Relaxed structures: C2/m In2Si2O7(010) on Fd-3m Si(111)

3 cells of In2Si2O7(010) on 7 of Si(111), with [100] along [1-21]; the film is strained by +0.3% and −2.5% in the plane and +1.5% along its normal. The learned potential PET-MAD placed the film on the substrate, for up to three pairs of terminations. DFT then relaxed up to 6 Å on each side of the interface, with the rest of the substrate held and the rest of the film rigid, and the same atoms of each slab alone.

The interface (7 H, 30 In, 105 O and 142 Si atoms), relaxed in r2SCAN+rVV10:
284
Lattice="0 6.6516 0 -13.441 -3.3258 0 0 0 60.48" pbc="T T F"
H -13.43 -3.32 6.947
H -11.509 0.006 6.947
H -7.669 0.006 6.947
H -3.829 0.006 6.947
H -9.589 3.332 6.947
H -5.749 3.332 6.947
H -1.909 3.332 6.947
Si -13.432 -3.322 8.44
Si -11.512 0.004 8.44
Si -7.672 0.004 8.44
Si -3.832 0.004 8.44
Si -9.592 3.33 8.44
Si -5.752 3.33 8.44
Si -1.911 3.33 8.44
Si -11.513 -2.215 9.197
Si -13.433 1.111 9.197
Si -9.593 1.111 9.197
Si -5.753 1.111 9.197
Si -1.913 1.111 9.197
Si -7.673 4.437 9.197
Si -3.833 4.437 9.197
Si -11.512 -2.214 11.546
Si -13.432 1.112 11.546
Si -9.591 1.112 11.546
Si -5.751 1.112 11.546
Si -1.911 1.112 11.546
Si -7.671 4.438 11.546
Si -3.831 4.438 11.546
Si -13.431 -1.106 12.325
Si -9.591 -1.106 12.325
Si -5.751 -1.106 12.325
Si -11.511 2.22 12.325
Si -7.671 2.22 12.325
Si -3.831 2.22 12.325
Si -1.911 5.546 12.325
Si -9.601 -1.109 14.672
Si -5.76 -1.109 14.672
Si -11.521 2.217 14.672
Si -7.681 2.217 14.672
Si -3.84 2.217 14.672
Si 0 2.217 14.672
Si -1.92 5.543 14.672
Si -11.521 0 15.456
Si -7.681 0 15.456
Si -3.84 0 15.456
Si 0 0 15.456
Si -9.601 3.326 15.456
Si -5.76 3.326 15.456
Si -1.92 3.326 15.456
Si -11.521 0 17.807
Si -7.681 0 17.807
Si -3.84 0 17.807
Si 0 0 17.807
Si -9.601 3.326 17.807
Si -5.76 3.326 17.807
Si -1.92 3.326 17.807
Si -11.521 -2.217 18.591
Si -9.601 1.109 18.591
Si -5.76 1.109 18.591
Si -1.92 1.109 18.591
Si -7.681 4.434 18.591
Si -3.84 4.434 18.591
Si 0 4.434 18.591
Si -11.521 -2.217 20.943
Si -9.601 1.109 20.943
Si -5.76 1.109 20.943
Si -1.92 1.109 20.943
Si -7.681 4.434 20.943
Si -3.84 4.434 20.943
Si 0 4.434 20.943
Si -9.601 -1.109 21.727
Si -5.76 -1.109 21.727
Si -11.521 2.217 21.727
Si -7.681 2.217 21.727
Si -3.84 2.217 21.727
Si 0 2.217 21.727
Si -1.92 5.543 21.727
Si -9.601 -1.109 24.078
Si -5.76 -1.109 24.078
Si -11.521 2.217 24.078
Si -7.681 2.217 24.078
Si -3.84 2.217 24.078
Si 0 2.217 24.078
Si -1.92 5.543 24.078
Si -11.521 0 24.862
Si -7.681 0 24.862
Si -3.84 0 24.862
Si 0 0 24.862
Si -9.601 3.326 24.862
Si -5.76 3.326 24.862
Si -1.92 3.326 24.862
Si -13.43 -3.313 27.242
Si -11.486 -0.021 27.198
Si -7.624 -0.025 27.213
Si -9.653 3.334 27.231
Si -1.947 3.315 27.183
Si -5.801 3.36 27.194
Si -3.823 -0.011 27.257
Si -13.439 1.068 27.876
Si -9.531 1.088 27.917
Si -1.906 1.134 28.022
Si -5.726 1.178 27.964
Si -7.748 4.406 28.036
Si -3.869 4.384 28.021
Si -11.552 -2.18 28.117
Si -13.436 1.014 30.183
Si -9.503 1.079 30.239
Si -5.718 1.23 30.307
Si -1.9 1.208 30.392
Si -3.876 4.313 30.397
Si -7.769 4.407 30.422
Si -11.593 -2.146 30.544
Si -5.796 -1.036 30.736
Si -11.497 2.172 30.723
Si -1.914 5.555 30.705
Si -9.646 -1.052 31.276
Si -7.652 2.187 31.256
Si -3.795 2.114 31.41
Si -0.089 2.331 31.41
O -9.723 -0.777 32.938
O -7.605 1.912 32.915
O -3.524 1.796 33.049
O -0.447 2.773 33.046
In -6.232 -0.593 33.107
In -11.103 1.645 33.092
In -1.816 5.144 33.123
O -11.778 3.577 33.606
O -5.579 4.129 33.618
O -8.668 3.885 34.22
Si -9.107 -1.236 34.401
Si -8.218 2.354 34.387
O -7.707 -0.429 34.599
O -5.177 0.473 34.589
O -12.138 0.601 34.604
Si -3.884 1.432 34.623
O -9.618 1.542 34.588
Si -0.003 2.99 34.645
O -3.258 5.063 34.598
O -0.651 5.989 34.615
Si -12.708 3.472 34.879
Si -4.64 4.246 34.884
O -13.112 -1.705 35.414
O -4.244 2.779 35.443
O -2.718 0.891 35.63
O -1.182 3.553 35.619
O -10.042 -1.026 35.715
O -7.284 2.14 35.702
O -11.949 2.879 36.188
O -5.379 4.877 36.187
In -6.485 0.082 36.276
In -10.829 1.033 36.281
In -1.972 5.572 36.259
In -1.954 2.227 37.193
In -10.905 -2.254 37.259
In -6.433 3.368 37.258
O -7.481 -1.298 37.538
O -9.848 2.421 37.536
O -11.836 -0.218 37.601
O -1.041 0.216 37.612
O -5.506 1.336 37.607
O -2.851 4.238 37.611
O -12.171 -2.619 38.929
O -9.644 -1.805 38.929
Si -8.246 -0.993 38.929
O -4.189 -0.548 38.931
Si -12.727 0.115 38.929
O -8.67 0.56 38.931
Si -4.609 1.006 38.929
O -13.15 1.669 38.931
O -3.21 1.816 38.929
Si -9.089 2.115 38.929
O -0.683 2.629 38.929
O -7.69 2.924 38.929
O -5.164 3.738 38.929
Si -3.766 4.55 38.929
Si -0.128 6.549 38.929
O -7.394 -1.304 40.284
O -11.874 -0.196 40.284
O -0.981 0.211 40.284
O -5.461 1.319 40.284
O -9.941 2.428 40.284
O -2.914 4.239 40.284
In -10.908 -2.21 40.606
In -1.947 2.224 40.606
In -6.428 3.333 40.606
In -6.427 0.007 41.629
In -10.907 1.116 41.629
In -1.947 5.55 41.629
O -9.942 -0.899 41.95
O -2.913 0.913 41.95
O -7.394 2.021 41.95
O -11.874 3.13 41.95
O -0.981 3.536 41.95
O -5.461 4.644 41.95
O -13.15 -1.657 43.307
Si -9.089 -1.211 43.305
O -7.69 -0.402 43.305
O -5.164 0.412 43.305
O -12.171 0.707 43.305
Si -3.766 1.224 43.305
O -9.644 1.521 43.305
Si -8.246 2.333 43.305
O -4.189 2.777 43.307
Si -0.128 3.223 43.305
Si -12.727 3.441 43.305
O -8.67 3.886 43.307
Si -4.609 4.332 43.305
O -3.21 5.141 43.305
O -0.683 5.955 43.305
O -9.941 -0.898 44.66
O -2.914 0.913 44.66
O -7.394 2.022 44.66
O -11.874 3.13 44.66
O -0.981 3.536 44.66
O -5.461 4.645 44.66
In -6.428 0.007 44.981
In -10.908 1.116 44.981
In -1.947 5.55 44.981
In -10.907 -2.21 46.004
In -1.947 2.224 46.004
In -6.427 3.333 46.004
O -7.394 -1.304 46.326
O -11.874 -0.196 46.326
O -0.981 0.21 46.326
O -5.461 1.318 46.326
O -9.942 2.427 46.326
O -2.913 4.239 46.326
O -12.171 -2.619 47.681
O -9.644 -1.805 47.681
Si -8.246 -0.993 47.681
O -4.189 -0.548 47.683
Si -12.727 0.115 47.681
O -8.67 0.56 47.683
Si -4.609 1.006 47.681
O -13.15 1.669 47.683
O -3.21 1.816 47.681
Si -9.089 2.115 47.681
O -0.683 2.629 47.681
O -7.69 2.924 47.681
O -5.164 3.738 47.681
Si -3.766 4.55 47.681
Si -0.128 6.549 47.681
O -7.379 -1.311 49.018
O -11.86 -0.203 49.018
O -0.998 0.216 49.017
O -5.478 1.325 49.017
O -9.959 2.434 49.017
O -2.899 4.232 49.018
In -10.909 -2.21 49.378
In -1.948 2.225 49.378
In -6.429 3.333 49.378
In -6.429 0.009 50.331
In -10.91 1.117 50.331
In -1.949 5.552 50.331
O -10.028 -0.99 50.834
O -2.831 1.004 50.834
O -7.311 2.113 50.834
O -11.791 3.221 50.834
O -1.067 3.444 50.834
O -5.548 4.553 50.834
O -7.733 -0.479 51.913
O -5.126 0.495 51.914
O -12.214 0.63 51.913
O -9.606 1.604 51.914
O -3.253 5.064 51.913
O -0.645 6.038 51.914
Si -9.152 -1.227 52.195
Si -3.706 1.241 52.195
Si -8.186 2.35 52.195
Si -0.191 3.207 52.195
Si -12.667 3.459 52.195
Si -4.671 4.316 52.195
O -13.149 -1.656 52.45
O -4.188 2.779 52.45
O -8.668 3.887 52.45
In -6.43 0.009 53.45
In -10.91 1.117 53.45
In -1.95 5.552 53.45
O -9.869 -0.641 53.55
O -2.989 0.657 53.552
O -7.47 1.765 53.552
O -11.95 2.874 53.552
O -0.908 3.794 53.55
O -5.389 4.902 53.55

The strained slab of C2/m In2Si2O7(010) alone (30 In, 105 O and 30 Si atoms), relaxed in r2SCAN+rVV10:
165
Lattice="0 6.6516 0 -13.441 -3.3258 0 0 0 33.6" pbc="T T F"
O -9.855 -0.645 6.552
In -6.417 0.009 6.649
O -2.98 0.662 6.552
In -10.898 1.117 6.649
O -7.46 1.771 6.552
O -11.94 2.88 6.552
O -0.894 3.79 6.552
O -5.374 4.898 6.552
In -1.937 5.552 6.649
O -13.138 -1.654 7.658
O -4.178 2.78 7.658
O -8.658 3.889 7.658
Si -9.137 -1.226 7.909
Si -3.697 1.244 7.909
Si -8.177 2.352 7.908
Si -0.177 3.208 7.909
Si -12.658 3.461 7.908
Si -4.657 4.317 7.909
O -7.713 -0.482 8.186
O -5.122 0.5 8.186
O -12.193 0.627 8.186
O -9.602 1.609 8.186
O -3.233 5.061 8.186
O -0.641 6.043 8.186
O -10.004 -0.989 9.278
O -2.831 1.006 9.278
O -7.311 2.114 9.278
O -11.791 3.223 9.278
O -1.043 3.445 9.278
O -5.524 4.554 9.278
In -6.417 0.008 9.771
In -10.897 1.117 9.771
In -1.937 5.551 9.771
In -10.897 -2.209 10.728
In -1.936 2.225 10.728
In -6.417 3.334 10.728
O -7.367 -1.31 11.087
O -11.847 -0.201 11.087
O -0.987 0.217 11.087
O -5.467 1.326 11.087
O -9.947 2.434 11.087
O -2.886 4.233 11.087
O -12.16 -2.617 12.425
O -9.633 -1.804 12.425
Si -8.236 -0.992 12.425
O -4.178 -0.547 12.426
Si -12.716 0.117 12.425
O -8.659 0.562 12.426
Si -4.598 1.007 12.425
O -13.139 1.67 12.426
O -3.199 1.817 12.425
Si -9.078 2.116 12.425
O -0.672 2.631 12.425
O -7.68 2.926 12.425
O -5.153 3.739 12.425
Si -3.755 4.551 12.425
Si -0.118 6.55 12.425
O -7.383 -1.303 13.78
O -11.864 -0.194 13.78
O -0.97 0.212 13.78
O -5.45 1.321 13.78
O -9.931 2.429 13.78
O -2.903 4.24 13.78
In -10.897 -2.209 14.101
In -1.937 2.226 14.101
In -6.417 3.334 14.101
In -6.416 0.009 15.124
In -10.897 1.117 15.124
In -1.936 5.552 15.124
O -9.931 -0.897 15.446
O -2.902 0.914 15.446
O -7.383 2.023 15.446
O -11.863 3.131 15.446
O -0.97 3.537 15.446
O -5.45 4.646 15.446
O -13.139 -1.656 16.802
Si -9.078 -1.21 16.8
O -7.68 -0.4 16.8
O -5.153 0.413 16.801
O -12.16 0.708 16.8
Si -3.755 1.226 16.8
O -9.633 1.522 16.801
Si -8.236 2.334 16.8
O -4.178 2.779 16.802
Si -0.118 3.225 16.8
Si -12.716 3.443 16.8
O -8.659 3.887 16.802
Si -4.598 4.333 16.8
O -3.199 5.143 16.8
O -0.672 5.956 16.801
O -9.931 -0.897 18.155
O -2.903 0.914 18.155
O -7.383 2.023 18.155
O -11.864 3.131 18.155
O -0.97 3.538 18.155
O -5.45 4.646 18.155
In -6.417 0.008 18.477
In -10.897 1.117 18.477
In -1.937 5.551 18.477
In -10.897 -2.209 19.5
In -1.936 2.226 19.5
In -6.416 3.334 19.5
O -7.383 -1.303 19.822
O -11.863 -0.194 19.822
O -0.97 0.211 19.822
O -5.45 1.32 19.822
O -9.931 2.428 19.822
O -2.902 4.24 19.822
O -12.16 -2.617 21.176
O -9.633 -1.804 21.176
Si -8.236 -0.992 21.176
O -4.178 -0.547 21.178
Si -12.716 0.117 21.176
O -8.659 0.562 21.178
Si -4.598 1.007 21.176
O -13.139 1.67 21.178
O -3.199 1.817 21.176
Si -9.078 2.116 21.176
O -0.672 2.631 21.176
O -7.68 2.926 21.176
O -5.153 3.739 21.176
Si -3.755 4.551 21.176
Si -0.118 6.55 21.176
O -7.369 -1.31 22.514
O -11.849 -0.201 22.514
O -0.987 0.218 22.512
O -5.467 1.326 22.512
O -9.948 2.435 22.512
O -2.888 4.233 22.514
In -10.898 -2.208 22.873
In -1.938 2.226 22.873
In -6.418 3.335 22.873
In -6.419 0.01 23.827
In -10.899 1.119 23.827
In -1.938 5.553 23.827
O -10.017 -0.989 24.33
O -2.82 1.006 24.329
O -7.3 2.114 24.329
O -11.781 3.223 24.329
O -1.056 3.445 24.33
O -5.537 4.554 24.33
O -7.723 -0.478 25.409
O -5.115 0.497 25.41
O -12.203 0.631 25.409
O -9.595 1.605 25.41
O -3.242 5.066 25.409
O -0.634 6.04 25.41
Si -9.141 -1.226 25.69
Si -3.695 1.243 25.691
Si -8.175 2.351 25.691
Si -0.18 3.209 25.69
Si -12.656 3.46 25.691
Si -4.66 4.317 25.69
O -13.138 -1.654 25.945
O -4.177 2.78 25.945
O -8.657 3.889 25.945
In -6.419 0.01 26.945
In -10.9 1.119 26.945
In -1.939 5.553 26.945
O -9.858 -0.639 27.046
O -2.978 0.658 27.048
O -7.459 1.767 27.048
O -11.939 2.875 27.048
O -0.897 3.795 27.046
O -5.378 4.904 27.046
